Relaxed point defects in Sr2Zn3O5 (Immm)

Each is one defect in a periodic cell, named by the atoms that it adds and removes. Nearby atoms may have rearranged, and its site needn't be the most stable one. Unless it was free, the lattice is the bulk crystal's, which may come from another functional.

One O vacancy (O44Sr18Zn27, charge +2), relaxed in r2SCAN:
89
Lattice="10.0835 0 0 5.0418 6.2993 9.1486 5.0418 -6.2993 9.1486" pbc="T T T"
O 3.384 0.002 1.937
O 6.728 0 1.942
O 10.072 0.001 1.939
Zn 3.363 0 3.917
Zn 6.723 0 3.903
Zn 10.09 0 3.919
O 6.727 -2.176 3.965
O 6.726 2.178 3.967
O 3.371 -2.081 4.088
O 10.088 -2.081 4.094
O 3.37 2.079 4.092
O 10.087 2.079 4.098
O 5.087 0 5.056
O 8.361 0.001 5.054
O 11.768 -0.002 5.087
Zn 5.079 -2.128 5.196
Zn 8.375 -2.128 5.196
Zn 5.078 2.126 5.2
Zn 8.374 2.126 5.199
Zn 11.775 -2.068 5.258
Zn 11.774 2.067 5.262
Sr 9.984 0.001 7.078
Sr 13.542 0.001 7.08
Sr 6.719 -4.183 7.194
Sr 10.042 -4.243 7.178
Sr 13.479 -4.243 7.181
O 5.062 -2.103 7.184
O 8.38 -2.104 7.184
Sr 6.72 0 7.202
O 5.062 2.103 7.189
O 8.377 2.102 7.188
Sr 6.719 4.186 7.196
Sr 10.042 4.248 7.178
Sr 13.479 4.247 7.181
O 11.762 -1.836 7.351
O 11.763 1.833 7.354
Zn 5.055 -6.296 9.149
Zn 8.388 -6.295 9.147
Zn 11.764 -6.297 9.148
O 8.411 -4.19 9.147
O 11.761 -4.242 9.149
O 15.111 -4.189 9.148
Zn 11.764 -2.305 9.146
Zn 8.432 -2.108 9.148
Zn 15.096 -2.107 9.148
O 8.513 -0.004 9.148
O 15.013 -0.004 9.149
Zn 8.432 2.109 9.148
Zn 15.096 2.108 9.148
Zn 11.765 2.306 9.149
O 8.413 4.197 9.146
O 11.763 4.244 9.148
O 15.113 4.196 9.149
O 11.768 -1.836 10.943
O 11.769 1.835 10.945
Sr 6.724 -4.185 11.101
Sr 10.047 -4.245 11.115
Sr 13.487 -4.245 11.118
O 8.388 -2.104 11.112
O 15.154 -2.103 11.112
Sr 6.724 -0.003 11.094
O 8.386 2.102 11.108
O 15.153 2.102 11.108
Sr 6.726 4.185 11.1
Sr 10.047 4.247 11.115
Sr 13.487 4.247 11.117
Sr 9.987 -0.002 11.217
Sr 13.547 -0.002 11.219
Zn 11.753 -2.068 13.038
Zn 11.755 2.067 13.035
Zn 8.366 -2.128 13.1
Zn 15.154 -2.127 13.1
Zn 8.368 2.127 13.097
Zn 15.154 2.126 13.097
O 8.358 0 13.239
O 11.76 -0.003 13.208
O 15.168 0 13.243
O 10.073 -2.08 14.209
O 13.44 -2.08 14.202
O 10.076 2.079 14.203
O 13.441 2.079 14.198
O 16.802 -2.177 14.332
O 16.802 2.177 14.328
Zn 10.082 0 14.379
Zn 13.438 0 14.377
Zn 16.806 0.001 14.394
O 10.063 0.003 16.36
O 13.459 0.002 16.357
O 16.804 0.002 16.354

One Sr vacancy (O45Sr17Zn27, charge -2), loosely relaxed in r2SCAN:
89
Lattice="10.0835 0 0 5.0418 6.2993 9.1486 5.0418 -6.2993 9.1486" pbc="T T T"
Zn 10.085 -0.002 0.03
O 3.384 -0.003 1.986
O 6.741 -0.004 1.983
O 10.102 -0.003 1.998
Zn 3.397 -0.002 3.932
Zn 6.683 -0.002 3.931
Zn 10.078 0 4.03
O 3.367 -2.129 4.087
O 6.711 -2.127 4.08
O 10.085 -2.101 4.09
O 3.367 2.127 4.082
O 6.713 2.124 4.077
O 10.084 2.102 4.088
O 8.331 0 5.04
O 11.827 0.001 5.036
O 5.039 0 5.112
Zn 5.041 -2.101 5.243
Zn 5.042 2.099 5.242
Zn 8.425 -2.057 5.271
Zn 11.74 -2.056 5.279
Zn 8.424 2.058 5.269
Zn 11.738 2.053 5.278
Sr 6.722 -4.22 7.196
Sr 10.079 -4.196 7.195
Sr 13.44 -4.223 7.197
O 5.051 -2.154 7.208
O 8.275 -2.233 7.221
O 11.907 -2.235 7.225
Sr 6.855 0 7.189
Sr 13.304 -0.001 7.181
O 5.049 2.153 7.207
O 8.274 2.236 7.219
O 11.907 2.235 7.224
Sr 6.716 4.22 7.193
Sr 10.079 4.193 7.189
Sr 13.446 4.223 7.194
Zn 5.038 -2.077 9.124
Zn 8.415 -2.025 9.108
Zn 11.746 -2.026 9.111
O 15.105 0.002 9.139
Zn 8.413 2.025 9.108
Zn 11.747 2.026 9.111
Zn 5.036 2.077 9.125
Zn 8.422 6.297 9.146
Zn 11.742 6.296 9.146
O 8.402 -4.291 9.161
O 11.735 -4.288 9.162
O 15.112 -4.239 9.168
O 8.278 0.003 9.226
O 11.871 0.001 9.222
O 15.112 4.234 9.171
O 8.403 4.284 9.159
O 11.735 4.282 9.16
Sr 6.734 -4.226 11.117
Sr 10.082 -4.204 11.09
Sr 13.437 -4.225 11.116
O 8.441 -2.139 11.052
O 11.753 -2.143 11.056
O 15.138 -2.112 11.07
Sr 6.701 -0.002 11.108
Sr 10.085 -0.003 11.051
Sr 13.456 -0.001 11.116
O 8.443 2.136 11.056
O 11.753 2.14 11.058
O 15.138 2.111 11.074
Sr 6.736 4.22 11.12
Sr 10.08 4.201 11.093
Sr 13.437 4.22 11.119
Zn 8.397 -2.111 13.059
Zn 11.757 -2.11 13.059
Zn 15.119 -2.113 13.063
Zn 8.399 2.108 13.062
Zn 11.758 2.109 13.062
Zn 15.121 2.113 13.066
O 8.392 -0.002 13.154
O 11.757 0 13.157
O 15.117 0 13.177
O 10.076 -2.067 14.222
O 13.443 -2.095 14.193
O 16.792 -2.092 14.195
O 10.076 2.064 14.227
O 13.444 2.095 14.196
O 16.793 2.091 14.198
Zn 13.437 -0.002 14.343
Zn 16.794 -0.002 14.345
Zn 10.073 -0.002 14.35
O 13.463 -0.003 16.304
O 16.812 -0.002 16.306
O 10.092 0.001 16.353

One Zn vacancy (O45Sr18Zn26, charge -2), loosely relaxed in r2SCAN:
89
Lattice="10.0835 0 0 5.0418 6.2993 9.1486 5.0418 -6.2993 9.1486" pbc="T T T"
O 3.372 -0.002 1.933
O 6.723 -0.002 1.934
O 10.086 0 2.105
Zn 3.331 -0.001 3.908
Zn 6.746 0 3.91
O 3.326 -2.088 4.027
O 6.75 -2.088 4.031
Zn 10.082 -0.001 4.005
O 3.327 2.086 4.027
O 6.751 2.086 4.031
O 10.084 -2.144 4.14
O 10.084 2.142 4.139
O 5.037 -0.002 4.994
O 8.387 0 5.144
O 11.773 -0.001 5.147
Zn 5.034 -2.094 5.191
Zn 8.384 -2.114 5.238
Zn 11.781 -2.118 5.241
Zn 5.035 2.091 5.19
Zn 8.384 2.113 5.237
Zn 11.781 2.116 5.241
O 5.041 -2.011 7.133
O 5.045 2.012 7.132
Sr 10.079 -4.192 7.184
O 8.417 -2.107 7.219
O 11.748 -2.109 7.222
Sr 6.713 0.001 7.168
Sr 10.081 0 7.214
Sr 13.448 0.001 7.169
O 8.42 2.107 7.22
O 11.751 2.109 7.223
Sr 10.078 4.191 7.186
Sr 6.646 -4.298 7.253
Sr 13.511 -4.299 7.254
Sr 6.643 4.295 7.255
Sr 13.512 4.299 7.255
O 8.408 -4.225 9.147
O 11.75 -4.225 9.149
O 15.122 -3.935 9.147
Zn 8.374 -2.124 9.147
Zn 11.792 -2.124 9.149
Zn 15.122 -2.024 9.148
O 8.371 -0.002 9.147
O 11.787 -0.001 9.148
O 15.12 0 9.149
Zn 15.123 2.022 9.149
Zn 8.374 2.121 9.147
O 15.117 3.932 9.148
O 8.405 4.222 9.148
O 11.75 4.223 9.15
Zn 8.432 6.296 9.148
Zn 11.727 6.297 9.149
Zn 11.792 2.121 9.15
Sr 6.65 -4.299 11.042
Sr 13.518 -4.3 11.043
Sr 6.646 4.296 11.042
Sr 13.519 4.296 11.045
Sr 10.084 -4.194 11.112
O 8.422 -2.11 11.074
O 11.751 -2.109 11.077
Sr 6.718 -0.002 11.127
Sr 10.084 -0.001 11.082
Sr 13.45 -0.002 11.129
O 8.424 2.107 11.074
O 11.755 2.108 11.078
Sr 10.083 4.19 11.111
O 15.129 -2.012 11.165
O 15.132 2.007 11.165
Zn 8.384 -2.117 13.055
Zn 11.779 -2.115 13.059
Zn 15.129 -2.093 13.107
Zn 8.384 2.115 13.055
Zn 11.779 2.114 13.06
Zn 15.129 2.091 13.107
O 8.389 -0.001 13.15
O 11.774 0 13.152
O 15.125 -0.001 13.304
O 10.079 -2.144 14.157
O 10.079 2.142 14.159
O 13.411 -2.088 14.266
O 16.838 -2.086 14.27
Zn 10.08 -0.001 14.293
O 13.412 2.088 14.265
O 16.838 2.086 14.269
Zn 13.416 0 14.387
Zn 16.831 0 14.387
O 10.079 -0.001 16.193
O 13.444 -0.001 16.362
O 16.795 -0.001 16.362

One interstitial O atom (O46Sr18Zn27, charge -2), loosely relaxed in r2SCAN:
91
Lattice="10.0835 0 0 5.0418 6.2993 9.1486 5.0418 -6.2993 9.1486" pbc="T T T"
O 6.75 0.027 1.962
O 10.101 0.035 1.963
O 3.382 0.056 1.975
Zn 6.748 -0.014 3.921
Zn 10.06 -0.016 3.919
Zn 3.364 0.02 3.967
O 6.756 2.105 4.049
O 10.049 2.105 4.049
O 3.357 -2.093 4.058
O 6.71 -2.095 4.082
O 10.091 -2.098 4.077
O 3.359 2.103 4.14
O 5.051 0.004 5.088
O 8.403 0.003 5.109
O 11.754 0.004 5.088
Zn 5.013 -2.08 5.247
Zn 8.4 -2.112 5.199
Zn 11.784 -2.078 5.249
Zn 5.106 2.103 5.217
Zn 11.695 2.103 5.22
Zn 8.403 2.104 5.252
Sr 6.716 -4.194 7.182
Sr 10.088 -4.192 7.184
Sr 13.443 -4.193 7.199
O 5.044 -2.122 7.204
O 8.409 -2.147 7.189
O 11.781 -2.118 7.207
Sr 6.735 -0.026 7.193
Sr 10.062 -0.028 7.193
O 5.307 2.103 7.156
O 8.399 2.103 7.242
O 11.491 2.102 7.158
Sr 6.733 4.236 7.19
Sr 10.064 4.235 7.19
Sr 13.439 0.216 7.376
Sr 13.439 3.992 7.374
Zn 5.072 -6.277 9.154
Zn 8.407 -6.283 9.157
Zn 11.732 -6.279 9.157
O 5.061 -4.196 9.157
O 8.393 -4.193 9.157
O 11.723 -4.195 9.159
Zn 5.076 -2.112 9.158
Zn 8.406 -2.106 9.157
Zn 11.733 -2.11 9.16
O 5.191 -0.107 9.157
O 8.396 -0.057 9.16
O 11.601 -0.103 9.159
Zn 5.221 2.097 9.157
Zn 8.399 2.105 9.163
Zn 11.576 2.099 9.162
O 13.441 2.108 9.158
O 5.188 4.318 9.157
O 8.396 4.264 9.16
O 11.6 4.313 9.158
Sr 13.444 0.21 10.942
Sr 13.443 3.995 10.943
Sr 6.724 -4.194 11.13
Sr 10.092 -4.192 11.131
Sr 13.449 -4.194 11.112
O 8.422 -2.148 11.124
O 11.791 -2.116 11.113
O 15.142 -2.124 11.113
Sr 6.74 -0.03 11.124
Sr 10.069 -0.025 11.128
O 8.414 2.103 11.079
Sr 6.738 4.235 11.123
Sr 10.071 4.227 11.128
O 11.502 2.102 11.163
O 15.405 2.103 11.153
Zn 8.407 -2.113 13.116
Zn 11.791 -2.076 13.073
Zn 15.103 -2.076 13.07
Zn 8.401 2.102 13.064
Zn 11.705 2.105 13.098
Zn 15.197 2.105 13.09
O 8.4 0 13.205
O 11.755 0.005 13.229
O 15.134 0.006 13.225
O 10.092 -2.096 14.238
O 16.798 -2.096 14.236
O 13.449 2.104 14.175
O 13.446 -2.093 14.261
Zn 13.444 0.019 14.348
O 10.048 2.105 14.26
O 16.837 2.104 14.266
Zn 10.056 -0.012 14.393
Zn 16.828 -0.015 14.396
O 10.087 0.036 16.348
O 13.454 0.058 16.34
O 16.822 0.03 16.353

One interstitial Zn atom (O45Sr18Zn28, charge +2), relaxed in r2SCAN:
91
Lattice="10.0835 0 0 5.0418 6.2993 9.1486 5.0418 -6.2993 9.1486" pbc="T T T"
O 3.455 0.113 1.901
O 6.836 0.102 1.862
O 10.174 0.118 1.856
O 3.497 -2.422 3.878
O 6.854 -2.272 3.895
Zn 6.849 0.037 3.879
Zn 10.199 0.038 3.898
Zn 3.472 0.055 3.882
O 10.213 -2.124 3.973
O 3.47 2.116 4.082
O 6.828 2.116 4.062
O 10.199 2.124 4.103
O 5.156 -0.14 4.867
O 11.918 -0.072 4.947
O 8.505 -0.023 4.964
Zn 5.173 -2.112 5.211
Zn 8.51 -2.065 5.199
Zn 11.843 -2.077 5.208
Zn 5.16 2.096 5.171
Zn 11.876 2.101 5.223
Zn 8.491 2.11 5.262
Sr 13.564 -4.108 7.102
O 5.071 2.074 7.052
O 11.733 2.078 7.145
Sr 6.893 -4.116 7.175
Sr 10.198 -4.109 7.205
O 8.38 -1.988 7.173
O 11.755 -1.969 7.202
O 4.999 -1.918 7.211
Sr 10.117 0.082 7.236
O 8.428 2.084 7.231
Sr 6.758 0.142 7.289
Sr 13.52 0.156 7.269
Sr 6.74 4.043 7.315
Sr 13.511 4.011 7.316
Sr 10.113 4.085 7.278
Zn 8.469 -6.245 9.078
Zn 5.078 -6.124 9.072
Zn 11.866 -6.15 9.085
O 5.236 -4.129 9.063
O 8.602 -4.146 9.12
O 11.999 -4.135 9.084
Zn 5.12 -2.109 9.103
Zn 8.49 -2.098 9.101
Zn 11.913 -2.111 9.099
O 8.511 -0.023 9.229
O 8.523 4.191 9.223
O 5.144 0.142 9.284
O 11.912 0.121 9.256
Zn 11.717 2.069 9.308
O 5.145 3.978 9.268
O 11.908 3.996 9.264
Zn 8.49 2.095 9.452
Zn 15.247 2.075 9.701
O 10.154 2.086 10.794
O 6.954 2.095 10.858
Sr 10.201 -0.343 11.048
Sr 6.813 4.521 11.039
Sr 10.204 4.525 11.025
Sr 13.57 4.46 11.049
Sr 6.843 -4.169 11.082
Sr 10.2 -4.169 11.083
Sr 13.568 -4.16 11.104
O 8.495 -2.185 11.109
O 11.88 -2.174 11.06
O 15.219 -2.178 11.061
Sr 6.828 -0.316 11.108
Sr 13.566 -0.258 11.119
O 13.858 2.099 11.387
Zn 7.579 2.11 12.688
Zn 9.942 2.053 12.674
Zn 12.423 2.103 12.854
O 8.583 0.361 13.005
Zn 15.076 2.101 13.034
Zn 8.529 -2.12 13.09
Zn 11.887 -2.096 13.079
Zn 15.245 -2.097 13.102
O 11.866 0.189 13.058
O 15.232 0.034 13.154
O 10.207 -1.936 14.11
O 13.544 -2.043 14.18
O 16.978 -1.971 14.168
Zn 10.179 0.042 14.432
Zn 13.514 0.001 14.415
Zn 16.815 0.019 14.446
O 13.634 2.101 14.436
O 16.763 2.091 14.384
O 10.317 2.114 14.502
O 9.801 -0.117 16.4
O 13.171 -0.062 16.364
O 16.546 -0.079 16.415

O in place of one Sr atom (O46Sr17Zn27, charge -2), relaxed in r2SCAN:
90
Lattice="10.0835 0 0 5.0418 6.2993 9.1486 5.0418 -6.2993 9.1486" pbc="T T T"
Zn 10.086 0.008 0.032
O 6.857 0.043 1.964
O 10.219 0.018 1.979
O 3.503 0.073 1.964
Zn 3.371 0.008 3.921
Zn 6.651 0.033 3.904
O 3.359 -2.117 4.048
O 6.666 -2.104 4.022
Zn 10.072 0.009 4.015
O 10.073 -2.088 4.077
O 3.336 2.131 4.113
O 6.681 2.149 4.08
O 10.057 2.12 4.078
O 8.309 0.021 5.002
O 11.803 0.007 5.026
Zn 8.374 -2.037 5.132
O 5.016 0.011 5.102
Zn 5.019 2.111 5.244
Zn 5.022 -2.081 5.26
Zn 11.744 -2.03 5.34
Zn 8.417 2.062 5.271
Zn 11.711 2.064 5.278
O 8.219 -2.144 7.116
Sr 10.097 -4.291 7.163
Sr 13.47 -4.271 7.192
Sr 6.717 -4.243 7.193
O 12.347 -2.165 7.22
O 5.384 -2.119 7.193
Sr 6.826 0.049 7.173
Sr 13.281 0.09 7.195
O 5.121 2.155 7.212
O 8.333 2.256 7.234
O 11.934 2.276 7.221
Sr 6.705 4.217 7.21
Sr 10.056 4.2 7.204
Sr 13.434 4.249 7.198
O 9.682 -1.916 7.544
Zn 11.681 -1.993 9.02
Zn 8.376 -6.264 9.15
Zn 11.722 -6.275 9.146
O 11.638 -4.264 9.123
O 8.292 -4.172 9.138
Zn 5.044 -2.054 9.09
O 14.976 0.014 9.129
Zn 8.413 1.962 9.105
Zn 11.697 2.027 9.104
Zn 15.101 2.081 9.137
O 15.021 -4.211 9.159
Zn 8.472 -2.032 9.201
O 8.121 -0.042 9.249
O 11.751 0.031 9.22
O 14.999 4.234 9.169
O 8.276 4.33 9.174
O 11.63 4.31 9.156
O 11.805 -2.12 11.032
O 8.535 2.124 11.03
O 11.846 2.155 11.048
Sr 6.713 -4.179 11.124
Sr 10.081 -4.155 11.083
Sr 13.421 -4.172 11.092
O 8.497 -2.119 11.147
O 15.192 -2.094 11.066
Sr 6.651 -0.009 11.133
Sr 10.047 -0.014 11.05
Sr 13.408 -0.008 11.08
O 15.234 2.122 11.076
Sr 6.705 4.224 11.123
Sr 10.05 4.22 11.077
Sr 13.403 4.237 11.088
Zn 11.741 -2.096 13.049
Zn 11.739 2.121 13.039
Zn 8.377 -2.097 13.102
Zn 15.099 -2.098 13.061
Zn 8.393 2.132 13.056
Zn 15.117 2.135 13.061
O 8.374 0.042 13.18
O 11.737 0.011 13.154
O 15.098 0.022 13.192
O 13.418 -2.077 14.203
O 16.76 -2.074 14.209
O 10.056 -2.049 14.242
O 10.068 2.086 14.23
O 13.416 2.116 14.191
O 16.773 2.13 14.222
Zn 13.426 0.013 14.337
Zn 16.793 0.015 14.342
Zn 10.077 0.012 14.353
O 13.538 0.024 16.316
O 16.91 0.007 16.301
O 10.192 0.006 16.36

O in place of one Sr atom (O46Sr17Zn27, charge -4), relaxed in r2SCAN:
90
Lattice="10.0835 0 0 5.0418 6.2993 9.1486 5.0418 -6.2993 9.1486" pbc="T T T"
O 6.483 -0.036 1.97
O 9.929 0.024 1.975
O 3.187 0.055 1.976
Zn 3.419 -0.037 3.89
Zn 6.654 -0.049 3.891
Zn 10.078 -0.014 4.006
O 6.717 2.113 4.016
O 3.385 -2.145 4.052
O 6.726 -2.145 4.081
O 10.104 -2.113 4.063
O 3.435 2.098 4.054
O 10.107 2.065 4.105
O 8.322 -0.022 4.988
O 11.839 -0.036 5.001
O 5.047 -0.02 5.117
Zn 5.043 -2.135 5.195
Zn 8.385 2.036 5.241
Zn 11.818 2.029 5.23
Zn 5.073 2.087 5.247
Zn 8.433 -2.076 5.255
Zn 11.746 -2.072 5.255
Sr 6.69 -4.244 7.144
Sr 10.068 -4.242 7.148
Sr 13.36 -0.033 7.138
O 8.036 2.191 7.148
O 12.126 2.19 7.125
Sr 13.426 -4.234 7.16
O 8.173 -2.266 7.183
O 11.784 -2.292 7.202
O 4.913 -2.193 7.172
Sr 6.86 -0.049 7.167
O 5.026 2.104 7.212
Sr 13.495 4.206 7.17
Sr 6.745 4.258 7.182
Sr 10.136 3.897 7.372
Zn 8.394 -6.249 9.11
O 8.529 -4.268 9.123
O 11.913 -4.332 9.148
O 5.157 -4.246 9.143
Zn 5.037 -2.106 9.115
Zn 8.397 -2.102 9.098
Zn 11.751 -2.043 9.087
O 5.146 -0.069 9.122
Zn 8.332 1.893 9.051
Zn 11.933 1.927 9.054
Zn 5.102 2.039 9.113
O 5.145 4.251 9.142
O 8.364 4.434 9.126
O 12.04 4.368 9.14
Zn 15.104 6.28 9.146
O 8.266 -0.135 9.207
O 12.099 -0.097 9.2
O 10.128 2.28 9.267
Sr 10.146 0.221 10.831
Sr 10.127 4.023 10.925
O 11.552 -2.151 11.011
O 15.125 2.091 11.041
Sr 6.705 -4.24 11.126
Sr 10.066 -4.24 11.085
Sr 13.419 -4.241 11.115
O 8.244 -2.217 11.055
O 14.972 -2.183 11.078
Sr 6.741 -0.056 11.105
Sr 13.526 0.002 11.12
O 8.1 2.085 11.099
O 12.07 2.083 11.13
Sr 6.761 4.217 11.07
Sr 13.488 4.173 11.099
Zn 8.436 -2.122 13.019
Zn 11.732 -2.107 13.005
Zn 8.368 2.078 13.033
Zn 15.167 2.094 13.031
Zn 15.123 -2.152 13.08
O 11.787 -0.038 13.142
Zn 11.84 2.088 13.057
O 8.408 -0.034 13.16
O 15.143 -0.023 13.152
O 10.1 -2.095 14.224
O 13.443 -2.129 14.172
O 16.823 -2.132 14.152
O 10.106 2.049 14.153
O 13.516 2.086 14.192
O 16.812 2.069 14.217
Zn 10.091 -0.014 14.296
Zn 13.477 -0.044 14.333
Zn 16.786 -0.063 14.351
O 13.252 0.066 16.249
O 9.951 0.026 16.306
O 16.589 -0.038 16.279
Zn 16.848 -0.008 18.272

O in place of one Zn atom (O46Sr18Zn26, charge -2), relaxed in r2SCAN:
90
Lattice="10.0835 0 0 5.0418 6.2993 9.1486 5.0418 -6.2993 9.1486" pbc="T T T"
O 6.811 -0.003 1.829
O 3.454 -0.001 1.9
O 10.247 0.001 2.092
Zn 6.817 0 3.832
Zn 3.415 -0.001 3.883
O 3.407 -2.119 4.021
O 6.77 -2.106 4.013
Zn 10.157 -0.001 3.983
O 3.407 2.116 4.022
O 6.77 2.105 4.013
O 10.128 -2.146 4.136
O 10.129 2.144 4.136
O 5.128 -0.001 4.933
O 8.444 -0.001 5.083
O 11.868 -0.002 5.085
Zn 5.08 -2.083 5.176
Zn 8.404 -2.112 5.21
Zn 11.822 -2.107 5.225
Zn 5.079 2.08 5.177
Zn 8.404 2.109 5.211
Zn 11.823 2.105 5.225
O 4.914 -1.98 7.112
Sr 6.73 0.001 7.127
O 4.914 1.979 7.113
Sr 6.729 -4.173 7.25
Sr 10.112 -4.083 7.196
O 8.276 -2.073 7.21
O 11.657 -2.032 7.202
Sr 10.097 0 7.189
Sr 13.447 0.002 7.153
O 11.657 2.033 7.201
O 8.278 2.073 7.211
Sr 10.115 4.082 7.198
Sr 13.534 -4.103 7.278
Sr 13.537 4.1 7.279
Sr 6.727 4.17 7.253
O 11.895 -4.067 9.148
O 8.552 -0.001 9.139
O 8.578 -4.169 9.152
O 5.297 -3.833 9.155
Zn 8.379 -2.081 9.169
Zn 11.802 -2.055 9.189
Zn 5.111 -1.958 9.194
O 5.238 -0.001 9.155
O 11.953 0.001 9.161
Zn 5.111 1.958 9.196
Zn 8.377 2.08 9.169
Zn 11.804 2.054 9.19
O 5.299 3.832 9.157
O 11.897 4.064 9.15
O 8.579 4.17 9.153
Sr 13.685 -4.369 10.92
Sr 13.69 4.37 10.918
Sr 6.801 -4.291 11.056
Sr 10.212 -4.209 11.063
O 8.191 -2.067 11.104
O 11.501 -2.016 11.129
Sr 10.025 -0.002 11.12
O 11.497 2.014 11.13
O 8.186 2.064 11.103
Sr 10.212 4.206 11.064
Sr 6.799 4.288 11.056
O 14.878 -1.998 11.193
Sr 6.669 -0.002 11.214
Sr 13.384 -0.003 11.211
O 14.874 1.995 11.192
Zn 8.395 -2.111 13.079
Zn 11.784 -2.104 13.081
Zn 15.114 -2.099 13.123
Zn 8.395 2.108 13.079
Zn 11.783 2.102 13.08
Zn 15.113 2.098 13.121
O 8.382 -0.001 13.216
O 11.786 -0.001 13.268
O 15.132 0 13.323
O 10.101 -2.064 14.278
O 13.436 -2.101 14.304
O 16.867 -2.088 14.31
Zn 10.047 -0.003 14.319
O 10.101 2.06 14.279
O 13.436 2.1 14.302
O 16.867 2.088 14.31
Zn 13.446 -0.001 14.47
Zn 16.792 0 14.475
O 9.842 0.002 16.426
O 13.075 -0.001 16.4
O 16.244 0 16.375
O 18.953 -0.004 17.603
Zn 16.936 0.001 18.156
Zn 13.539 -0.001 18.253

O in place of one Zn atom (O46Sr18Zn26, charge -4), loosely relaxed in r2SCAN:
90
Lattice="10.0835 0 0 5.0418 6.2993 9.1486 5.0418 -6.2993 9.1486" pbc="T T T"
O 1.482 0 0.001
Zn 3.353 -0.001 0
Zn 6.538 0.002 0.002
O 6.692 0 1.932
O 3.59 0.001 1.973
O 9.833 -0.001 2.198
Zn 3.337 0 3.918
Zn 6.669 0 3.918
O 3.316 -2.081 4.044
O 6.711 -2.089 4.027
O 3.319 2.08 4.05
O 6.711 2.087 4.031
O 10.049 -2.14 4.149
Zn 9.994 0 4.062
O 10.048 2.137 4.153
O 4.993 -0.003 5.072
O 8.292 -0.001 5.144
O 11.729 0 5.126
Zn 5.05 -2.126 5.235
Zn 11.763 -2.114 5.22
Zn 5.051 2.126 5.238
Zn 11.763 2.115 5.222
Zn 8.348 -2.136 5.265
Zn 8.348 2.135 5.267
Sr 13.369 -4.32 7.224
Sr 9.984 -4.179 7.185
O 11.989 -2.085 7.208
O 5.313 -2.038 7.16
O 8.682 -2.019 7.196
Sr 6.762 -0.002 7.178
Sr 10.122 0.001 7.204
Sr 13.476 0.001 7.15
O 5.31 2.032 7.163
O 8.679 2.019 7.198
O 11.984 2.084 7.213
Sr 9.984 4.183 7.185
Sr 13.369 4.323 7.225
Sr 6.486 -4.518 7.446
Sr 6.483 4.521 7.448
O 11.567 -4.204 9.147
O 8.361 -4.059 9.148
O 14.78 -3.892 9.149
Zn 8.404 -2.081 9.147
Zn 11.805 -2.128 9.146
Zn 15.081 -2.019 9.148
O 8.241 -0.003 9.149
O 11.651 -0.007 9.147
Zn 15.084 2.013 9.15
Zn 8.4 2.08 9.147
Zn 11.809 2.13 9.147
O 14.78 3.887 9.148
O 8.364 4.058 9.148
O 11.567 4.205 9.148
O 14.927 -0.004 9.153
Sr 6.492 -4.52 10.852
Sr 6.491 4.516 10.852
Sr 13.376 -4.323 11.074
Sr 9.995 -4.179 11.111
O 11.994 -2.091 11.084
O 8.688 -2.022 11.097
O 15.4 -2.047 11.136
Sr 6.763 -0.007 11.117
Sr 10.125 -0.001 11.091
Sr 13.47 -0.004 11.146
O 8.684 2.018 11.095
O 15.404 2.036 11.135
O 11.993 2.083 11.081
Sr 9.993 4.178 11.112
Sr 13.376 4.322 11.072
Zn 8.342 -2.136 13.026
Zn 8.336 2.136 13.024
Zn 11.756 -2.117 13.071
Zn 15.127 -2.127 13.061
O 8.29 -0.001 13.15
Zn 11.755 2.116 13.069
Zn 15.126 2.124 13.059
O 11.728 -0.001 13.173
O 15.08 -0.001 13.222
O 10.042 -2.139 14.146
O 10.039 2.14 14.14
O 13.395 -2.081 14.244
Zn 9.988 0.002 14.235
O 13.394 2.082 14.243
O 16.79 -2.089 14.267
O 16.787 2.089 14.266
Zn 13.42 0 14.373
Zn 16.751 0 14.381
O 9.825 0.002 16.1
O 13.651 0.001 16.319
O 16.756 0.001 16.366
